Relaxed structures: P42/mnm MoO2(100) on Im-3m W(110)

6 cells of MoO2(100) on 11 of W(110), with [001] along [1-13]; the film is strained by +0.5% and −3.2% in the plane and +0.8% along its normal. The learned potential PET-MAD placed the film on the substrate, for up to three pairs of terminations. DFT then relaxed up to 6 Å on each side of the interface, with the rest of the substrate held and the rest of the film rigid, and the same atoms of each slab alone.

The interface (30 Mo, 60 O and 66 W atoms), relaxed in r2SCAN+rVV10:
156
Lattice="0.9119 5.1584 0 -14.5901 2.5792 0 0 0 38.4" pbc="T T F"
W -7.294 1.292 6.837
W -4.559 1.292 6.837
W -1.823 1.292 6.837
W -13.677 3.871 6.837
W -10.942 3.871 6.837
W -8.206 3.871 6.837
W -5.47 3.871 6.837
W -2.735 3.871 6.837
W 0.001 3.872 6.837
W -11.854 6.451 6.837
W -9.118 6.451 6.837
W 0.001 0.001 8.988
W -11.853 2.58 8.988
W -9.118 2.58 8.988
W -6.382 2.58 8.988
W -3.646 2.58 8.988
W -0.911 2.58 8.988
W -12.765 5.16 8.988
W -10.029 5.16 8.988
W -7.294 5.16 8.988
W -4.558 5.16 8.988
W -1.822 5.16 8.988
W -7.295 1.29 11.216
W -4.559 1.29 11.216
W -1.824 1.29 11.216
W -13.678 3.869 11.216
W -10.943 3.869 11.216
W -8.207 3.869 11.216
W -5.471 3.869 11.216
W -2.736 3.869 11.216
W 0 3.869 11.216
W -11.854 6.448 11.216
W -9.119 6.448 11.216
W -11.86 2.566 13.449
W -3.651 2.592 13.445
W -12.772 5.141 13.445
W -1.827 5.163 13.447
W -9.124 2.58 13.456
W -6.385 2.595 13.454
W -0.913 2.579 13.451
W -10.03 5.147 13.451
W -7.3 5.163 13.454
W -4.559 5.176 13.459
W 0.902 5.151 13.451
W -7.301 1.336 15.688
W -4.564 1.317 15.701
W -1.839 1.313 15.669
W -13.69 3.818 15.695
W -10.958 3.839 15.676
W -8.219 3.874 15.713
W -5.449 3.924 15.681
W -2.743 3.891 15.689
W -0.003 3.864 15.687
W -11.876 6.404 15.654
W -9.126 6.437 15.704
W -6.337 2.694 17.846
W -11.887 2.412 17.912
W -0.916 2.562 17.883
W -10.157 5.025 17.868
W -12.807 5.065 17.892
W -7.197 5.236 17.892
W -1.788 5.19 17.855
W 0.822 5.151 17.933
W -9.252 2.517 17.988
W -3.658 2.707 17.983
W -4.555 5.326 17.977
O -7.763 3.583 19.187
O -2.925 5.446 19.538
O -12.366 7.5 19.481
O -7.73 6.318 19.552
O -3.369 2.92 19.848
O -13.009 4.95 19.802
Mo -2.113 1.325 20.248
Mo -11.705 3.49 20.279
Mo -1.634 4.014 20.34
Mo -11.289 5.924 20.331
Mo -6.891 1.986 20.369
Mo -6.475 4.809 20.479
O -0.733 2.47 21.318
O -0.201 5.056 21.253
O -9.964 7.031 21.304
O -5.605 3.242 21.354
O -10.322 4.425 21.361
O -5.039 5.818 21.41
O -8.172 2.568 21.73
O -12.958 3.408 21.845
O -3.22 1.578 21.894
O -2.896 4.204 21.929
O -7.789 5.157 21.875
O -12.618 6.01 21.939
Mo -4.246 3.002 22.81
Mo -9.117 3.965 22.812
Mo -14.018 4.8 22.759
Mo -8.641 6.75 22.793
Mo -13.463 7.571 22.81
Mo -3.713 5.78 22.875
O -0.221 3.796 23.832
O -0.749 1.22 23.883
O -5.585 2.033 23.927
O -10.448 2.968 23.903
O -5.066 4.59 23.862
O -9.925 5.544 23.852
O -7.763 3.781 24.238
O -7.311 6.391 24.223
O -2.923 2.911 24.273
O -12.65 4.647 24.266
O -2.467 5.514 24.303
O -12.196 7.256 24.264
Mo -2.039 1.448 25.28
Mo -6.902 2.308 25.28
Mo -11.765 3.168 25.28
Mo -1.583 4.027 25.28
Mo -6.446 4.887 25.28
Mo -11.309 5.747 25.28
O -0.758 2.551 26.405
O -5.621 3.41 26.405
O -10.485 4.27 26.405
O -0.302 5.13 26.405
O -5.165 5.989 26.405
O -10.029 6.849 26.405
O -3.411 1.689 26.685
O -8.274 2.549 26.685
O -13.138 3.408 26.685
O -2.955 4.268 26.685
O -7.819 5.128 26.685
O -12.682 5.988 26.685
Mo -4.262 3.169 27.722
Mo -9.126 4.029 27.722
Mo -13.989 4.889 27.722
Mo -3.806 5.748 27.722
Mo -8.669 6.608 27.722
Mo -13.533 7.468 27.722
O -0.668 1.206 28.918
O -5.532 2.065 28.918
O -10.395 2.925 28.918
O -0.212 3.785 28.918
O -5.076 4.644 28.918
O -9.939 5.504 28.918
O -2.956 2.94 29.279
O -7.819 3.8 29.279
O -12.683 4.66 29.279
O -2.5 5.519 29.279
O -7.363 6.379 29.279
O -12.227 7.239 29.279
Mo -2.022 1.446 30.159
Mo -6.885 2.305 30.159
Mo -11.748 3.165 30.159
Mo -1.566 4.025 30.159
Mo -6.429 4.885 30.159
Mo -11.292 5.744 30.159
O -1.635 2.706 31.535
O -6.498 3.566 31.535
O -11.361 4.426 31.535
O -1.179 5.285 31.535
O -6.042 6.145 31.535
O -10.905 7.005 31.535

The strained slab of P42/mnm MoO2(100) alone (30 Mo and 60 O atoms), relaxed in r2SCAN+rVV10:
90
Lattice="0.9119 5.1584 0 -14.5901 2.5792 0 0 0 25.6" pbc="T T F"
O -2.112 2.768 6.618
O -6.98 3.62 6.62
O -11.839 4.523 6.622
O -1.652 5.382 6.62
O -6.512 6.249 6.618
O -11.385 7.066 6.62
Mo -6.452 4.883 7.95
Mo -2.096 1.453 8.005
Mo -6.945 2.31 8.017
Mo -11.753 3.16 7.962
Mo -1.571 4.02 7.962
Mo -11.369 5.752 8.007
O -0.574 2.485 8.697
O -5.433 3.376 8.697
O -10.291 4.262 8.697
O -0.108 5.12 8.697
O -4.978 5.949 8.698
O -9.845 6.782 8.697
O -2.862 4.248 9.239
O -3.421 1.687 9.304
O -8.291 2.548 9.29
O -13.033 3.387 9.251
O -7.714 5.106 9.259
O -12.702 5.987 9.296
Mo -4.237 3.273 10.373
Mo -9.101 4.133 10.375
Mo -14.003 4.774 10.375
Mo -3.82 5.636 10.374
Mo -8.684 6.495 10.374
Mo -13.507 7.574 10.374
O -5.571 2.068 11.332
O -10.433 2.926 11.327
O -0.248 3.787 11.328
O -0.786 1.221 11.405
O -5.191 4.659 11.403
O -10.059 5.521 11.403
O -2.944 2.954 11.746
O -7.812 3.804 11.748
O -12.679 4.634 11.748
O -2.495 5.492 11.746
O -7.36 6.362 11.749
O -12.217 7.251 11.748
Mo -2.083 1.451 12.817
Mo -6.946 2.31 12.817
Mo -11.81 3.17 12.817
Mo -1.627 4.03 12.817
Mo -6.49 4.89 12.817
Mo -11.354 5.749 12.817
O -0.802 2.553 13.943
O -5.665 3.413 13.943
O -10.529 4.273 13.943
O -0.346 5.132 13.943
O -5.21 5.992 13.943
O -10.073 6.852 13.943
O -3.455 1.692 14.222
O -8.319 2.551 14.222
O -13.182 3.411 14.222
O -2.999 4.271 14.222
O -7.863 5.13 14.222
O -12.726 5.99 14.222
Mo -4.306 3.172 15.259
Mo -9.17 4.032 15.259
Mo -14.033 4.891 15.259
Mo -3.85 5.751 15.259
Mo -8.714 6.611 15.259
Mo -13.577 7.47 15.259
O -0.713 1.208 16.455
O -5.576 2.068 16.455
O -10.439 2.928 16.455
O -0.257 3.787 16.455
O -5.12 4.647 16.455
O -9.983 5.507 16.455
O -3 2.943 16.816
O -7.864 3.803 16.816
O -12.727 4.662 16.816
O -2.544 5.522 16.816
O -7.408 6.382 16.816
O -12.271 7.242 16.816
Mo -2.066 1.448 17.697
Mo -6.929 2.308 17.697
Mo -11.793 3.168 17.697
Mo -1.61 4.027 17.697
Mo -6.473 4.887 17.697
Mo -11.337 5.747 17.697
O -1.679 2.709 19.072
O -6.542 3.569 19.072
O -11.406 4.428 19.072
O -1.223 5.288 19.072
O -6.086 6.148 19.072
O -10.95 7.008 19.072
